Relaxed structures from a DFT study of CCHCHCHCCHC adsorbed on Ni(111)

They can include metastable forms and reference structures, such as a clean host or a free molecule. Learned potentials proposed many of the starting structures, and made any amorphous part.

A slab (C7H4Ni64, net moment 36.7 μB), relaxed in rev-vdW-DF2 with the first 32 atoms held:
75
Lattice="9.8909 0 0 -4.9455 8.5658 0 0 0 22.5" pbc="T T F"
Ni 0 0 6
Ni 2.473 0 6
Ni 4.946 0 6
Ni 7.418 0 6
Ni -1.236 2.141 6
Ni 1.236 2.141 6
Ni 3.709 2.141 6
Ni 6.182 2.141 6
Ni -2.473 4.283 6
Ni 0 4.283 6
Ni 2.473 4.283 6
Ni 4.946 4.283 6
Ni -3.709 6.424 6
Ni -1.236 6.424 6
Ni 1.236 6.424 6
Ni 3.709 6.424 6
Ni 0 1.428 8.019
Ni 2.473 1.428 8.019
Ni 4.946 1.428 8.019
Ni 7.418 1.428 8.019
Ni -1.236 3.569 8.019
Ni 1.236 3.569 8.019
Ni 3.709 3.569 8.019
Ni 6.182 3.569 8.019
Ni -2.473 5.71 8.019
Ni 0 5.71 8.019
Ni 2.473 5.71 8.019
Ni 4.946 5.71 8.019
Ni -3.709 7.852 8.019
Ni -1.236 7.852 8.019
Ni 1.236 7.852 8.019
Ni 3.709 7.852 8.019
Ni 1.239 0.715 10.014
Ni 3.725 0.716 10.026
Ni 8.648 0.705 10.045
Ni 0.005 2.85 10.022
Ni 2.491 2.849 10.027
Ni -1.226 4.987 10.011
Ni 1.238 4.989 10.041
Ni 3.715 4.986 10.023
Ni 6.189 4.981 10.024
Ni -2.462 7.131 10.021
Ni 0.013 7.137 10.031
Ni 2.476 7.146 10.05
Ni 4.95 7.127 10.015
Ni 6.198 0.71 10.075
Ni 4.974 2.84 10.063
Ni 7.411 2.842 10.06
Ni 1.287 2.131 12.001
Ni 2.48 4.281 12.023
Ni 4.956 4.322 12.02
Ni -3.705 6.419 12.023
Ni -1.248 6.425 12.008
Ni 1.259 6.393 12.031
Ni 3.734 6.402 12.02
Ni -4.89 8.512 12
Ni -2.497 8.551 12.001
Ni -1.147 2.066 12.055
Ni 3.683 2.186 12.094
Ni -2.472 4.34 12.063
Ni 0.035 4.317 12.119
Ni -0.033 8.481 12.07
Ni 2.525 8.498 12.177
Ni 6.188 2.158 12.303
C -1.242 3.635 13.215
C 4.81 1.415 13.279
C 7.451 1.594 13.641
C 4.856 0.277 14.116
C -1.409 2.51 14.052
C 7.349 0.279 14.235
C 1.158 8.213 14.43
H -0.995 8.463 14.601
H 3.265 8.437 14.778
H -0.721 2.272 14.875
H 1.135 7.261 14.967

A slab (C7H4Ni64, net moment 36.4 μB), relaxed in rev-vdW-DF2 with the first 32 atoms held:
75
Lattice="9.8909 0 0 -4.9455 8.5658 0 0 0 22.5" pbc="T T F"
Ni 0 0 6
Ni 2.473 0 6
Ni 4.946 0 6
Ni 7.418 0 6
Ni -1.236 2.141 6
Ni 1.236 2.141 6
Ni 3.709 2.141 6
Ni 6.182 2.141 6
Ni -2.473 4.283 6
Ni 0 4.283 6
Ni 2.473 4.283 6
Ni 4.946 4.283 6
Ni -3.709 6.424 6
Ni -1.236 6.424 6
Ni 1.236 6.424 6
Ni 3.709 6.424 6
Ni 0 1.428 8.019
Ni 2.473 1.428 8.019
Ni 4.946 1.428 8.019
Ni 7.418 1.428 8.019
Ni -1.236 3.569 8.019
Ni 1.236 3.569 8.019
Ni 3.709 3.569 8.019
Ni 6.182 3.569 8.019
Ni -2.473 5.71 8.019
Ni 0 5.71 8.019
Ni 2.473 5.71 8.019
Ni 4.946 5.71 8.019
Ni -3.709 7.852 8.019
Ni -1.236 7.852 8.019
Ni 1.236 7.852 8.019
Ni 3.709 7.852 8.019
Ni 1.243 0.72 10.036
Ni 3.714 0.712 10.027
Ni 6.185 0.73 10.046
Ni 8.659 0.713 10.024
Ni -0.001 2.851 10.012
Ni 2.482 2.851 10.032
Ni 1.238 4.992 10.005
Ni 3.714 4.988 10.014
Ni 6.194 4.989 10.038
Ni -2.468 7.129 10.029
Ni -0.002 7.128 10.022
Ni 2.476 7.134 10.009
Ni 4.963 7.131 10.026
Ni 4.961 2.852 10.053
Ni 7.411 2.859 10.078
Ni -1.252 4.975 10.077
Ni 3.695 2.1 12.034
Ni 2.467 4.296 12.002
Ni 4.86 4.261 12.044
Ni 1.246 6.427 12.017
Ni 3.691 6.443 11.994
Ni -1.202 6.451 12.024
Ni 0 8.543 12.021
Ni 2.466 8.508 12.001
Ni 4.964 8.527 12.007
Ni -2.458 8.558 12.031
Ni 8.645 2.049 12.063
Ni 1.291 2.118 12.114
Ni 0.049 4.332 12.054
Ni -3.688 6.474 12.1
Ni 6.147 2.075 12.19
Ni -2.449 4.29 12.308
C 0.08 2.916 13.203
C 6.083 5.099 13.265
C 7.616 2.936 13.662
C -0.964 2.518 14.069
C 5.123 4.466 14.09
C 6.433 2.341 14.24
C 5.237 3.07 14.399
H 4.324 5.038 14.573
H 6.52 1.39 14.779
H -0.812 1.814 14.899
H 4.402 2.591 14.919

A slab (C7H4Ni64, net moment 36.2 μB), relaxed in rev-vdW-DF2 with the first 32 atoms held:
75
Lattice="9.8909 0 0 -4.9455 8.5658 0 0 0 22.5" pbc="T T F"
Ni 0 0 6
Ni 2.473 0 6
Ni 4.946 0 6
Ni 7.418 0 6
Ni -1.236 2.141 6
Ni 1.236 2.141 6
Ni 3.709 2.141 6
Ni 6.182 2.141 6
Ni -2.473 4.283 6
Ni 0 4.283 6
Ni 2.473 4.283 6
Ni 4.946 4.283 6
Ni -3.709 6.424 6
Ni -1.236 6.424 6
Ni 1.236 6.424 6
Ni 3.709 6.424 6
Ni 0 1.428 8.019
Ni 2.473 1.428 8.019
Ni 4.946 1.428 8.019
Ni 7.418 1.428 8.019
Ni -1.236 3.569 8.019
Ni 1.236 3.569 8.019
Ni 3.709 3.569 8.019
Ni 6.182 3.569 8.019
Ni -2.473 5.71 8.019
Ni 0 5.71 8.019
Ni 2.473 5.71 8.019
Ni 4.946 5.71 8.019
Ni -3.709 7.852 8.019
Ni -1.236 7.852 8.019
Ni 1.236 7.852 8.019
Ni 3.709 7.852 8.019
Ni 1.252 0.723 10.031
Ni 3.711 0.701 10.012
Ni 6.185 0.705 10.027
Ni 2.483 2.863 9.999
Ni -1.238 4.977 10.045
Ni 1.198 4.997 10.001
Ni 3.753 5.005 9.994
Ni -2.467 7.111 10.037
Ni -0.014 7.124 10.027
Ni 2.478 7.132 10.021
Ni 4.962 7.148 10.016
Ni 8.666 0.739 10.066
Ni 7.443 2.84 10.064
Ni 0.005 2.854 10.086
Ni 4.964 2.857 10.052
Ni 6.173 4.969 10.069
Ni 2.504 4.478 11.886
Ni 3.78 2.033 12.04
Ni 6.194 2.074 12.03
Ni 6.146 6.409 12.021
Ni 1.262 6.494 12.008
Ni 3.745 6.489 12.019
Ni -4.912 8.549 12.019
Ni -2.448 8.5 12.005
Ni 0.017 8.528 12.025
Ni 2.491 8.563 12.029
Ni 1.329 2.087 12.059
Ni 7.309 4.231 12.065
Ni -1.233 6.423 12.132
Ni 0.12 4.311 12.222
Ni 8.666 2.098 12.293
Ni 4.815 4.205 12.309
C 3.234 3.397 13.155
C -1.278 4.987 13.24
C 0.769 3.132 13.61
C 2.153 2.842 13.927
C -2.059 4.164 14.075
C -0.302 2.347 14.189
C 8.249 2.792 14.315
H -0.04 1.417 14.711
H 7.003 4.559 14.673
H 2.375 2.164 14.767
H 7.557 2.152 14.87

A slab (C7H4Ni64, net moment 35.8 μB), relaxed in rev-vdW-DF2 with the first 32 atoms held:
75
Lattice="9.8909 0 0 -4.9455 8.5658 0 0 0 22.5" pbc="T T F"
Ni 0 0 6
Ni 2.473 0 6
Ni 4.946 0 6
Ni 7.418 0 6
Ni -1.236 2.141 6
Ni 1.236 2.141 6
Ni 3.709 2.141 6
Ni 6.182 2.141 6
Ni -2.473 4.283 6
Ni 0 4.283 6
Ni 2.473 4.283 6
Ni 4.946 4.283 6
Ni -3.709 6.424 6
Ni -1.236 6.424 6
Ni 1.236 6.424 6
Ni 3.709 6.424 6
Ni 0 1.428 8.019
Ni 2.473 1.428 8.019
Ni 4.946 1.428 8.019
Ni 7.418 1.428 8.019
Ni -1.236 3.569 8.019
Ni 1.236 3.569 8.019
Ni 3.709 3.569 8.019
Ni 6.182 3.569 8.019
Ni -2.473 5.71 8.019
Ni 0 5.71 8.019
Ni 2.473 5.71 8.019
Ni 4.946 5.71 8.019
Ni -3.709 7.852 8.019
Ni -1.236 7.852 8.019
Ni 1.236 7.852 8.019
Ni 3.709 7.852 8.019
Ni 3.711 0.701 10.03
Ni 6.186 0.701 10.035
Ni 8.671 0.694 10.047
Ni 0.003 2.85 10.03
Ni 2.477 2.842 10.018
Ni 4.957 2.856 10.018
Ni 7.431 2.851 10.017
Ni -1.232 5.002 10.029
Ni 1.243 4.996 10.043
Ni 3.715 4.999 10.023
Ni 6.186 5.011 10.023
Ni -2.472 7.139 10.035
Ni 0.004 7.131 10.041
Ni 4.944 7.141 10.031
Ni 1.237 0.719 10.058
Ni 2.459 7.121 10.059
Ni 4.994 0.032 12.043
Ni 6.203 2.139 12.025
Ni 8.627 2.094 12.014
Ni 3.781 2.161 12.001
Ni 4.961 4.277 12.022
Ni 7.362 4.255 11.991
Ni 3.683 6.402 12.028
Ni 2.485 8.552 12.041
Ni 2.537 0.067 12.075
Ni 1.258 2.152 12.135
Ni -0.089 4.248 12.06
Ni 2.545 4.268 12.056
Ni -1.264 6.405 12.063
Ni 6.142 6.396 12.105
Ni 1.244 6.437 12.166
Ni 4.933 8.551 12.162
C 1.317 3.619 13.23
C -3.681 7.813 13.272
C 0.179 5.727 13.614
C -1.052 6.352 14.045
C -1.299 7.768 13.962
C 0.462 4.383 14.058
C -2.635 8.343 14.072
H -0.452 8.437 14.206
H -1.796 5.746 14.581
H 2.152 0.662 14.697
H -0.087 3.937 14.9

A slab (C7H4Ni64, net moment 36.6 μB), relaxed in rev-vdW-DF2 with the first 32 atoms held:
75
Lattice="9.8909 0 0 -4.9455 8.5658 0 0 0 22.5" pbc="T T F"
Ni 0 0 6
Ni 2.473 0 6
Ni 4.946 0 6
Ni 7.418 0 6
Ni -1.236 2.141 6
Ni 1.236 2.141 6
Ni 3.709 2.141 6
Ni 6.182 2.141 6
Ni -2.473 4.283 6
Ni 0 4.283 6
Ni 2.473 4.283 6
Ni 4.946 4.283 6
Ni -3.709 6.424 6
Ni -1.236 6.424 6
Ni 1.236 6.424 6
Ni 3.709 6.424 6
Ni 0 1.428 8.019
Ni 2.473 1.428 8.019
Ni 4.946 1.428 8.019
Ni 7.418 1.428 8.019
Ni -1.236 3.569 8.019
Ni 1.236 3.569 8.019
Ni 3.709 3.569 8.019
Ni 6.182 3.569 8.019
Ni -2.473 5.71 8.019
Ni 0 5.71 8.019
Ni 2.473 5.71 8.019
Ni 4.946 5.71 8.019
Ni -3.709 7.852 8.019
Ni -1.236 7.852 8.019
Ni 1.236 7.852 8.019
Ni 3.709 7.852 8.019
Ni 3.713 0.714 10.019
Ni 6.192 0.71 10.031
Ni 0.011 2.831 10.042
Ni 4.944 2.848 10.024
Ni 7.431 2.858 10.042
Ni -1.236 4.993 10.003
Ni 1.254 4.991 9.999
Ni 3.717 4.986 10.016
Ni 6.188 4.998 10.017
Ni -2.462 7.14 10.039
Ni -0.01 7.127 10.045
Ni 2.481 7.142 10.019
Ni 4.953 7.149 10.029
Ni 1.234 0.714 10.072
Ni 8.672 0.716 10.064
Ni 2.446 2.83 10.083
Ni 3.752 2.142 12.033
Ni 6.168 2.138 12.013
Ni 0.101 4.285 11.964
Ni 2.535 4.284 12.019
Ni 4.95 4.273 12.022
Ni 1.274 6.429 12.002
Ni 3.7 6.379 11.999
Ni 6.171 6.398 11.997
Ni 2.433 8.538 12.035
Ni 0.023 8.557 12.029
Ni 8.599 2.137 12.106
Ni 7.387 4.292 12.086
Ni -2.372 8.54 12.068
Ni -1.226 6.424 12.15
Ni 4.879 8.488 12.158
Ni 1.262 2.158 12.429
C -1.207 4.933 13.232
C 1.406 0.548 13.303
C -0.133 2.774 13.648
C -0.222 4.214 13.949
C 8.801 1.842 14.146
C -4.464 8.441 14.134
C 9.07 0.432 14.279
H -4.233 7.476 14.597
H 7.94 2.221 14.709
H 0.461 4.68 14.668
H 3.358 8.388 14.765
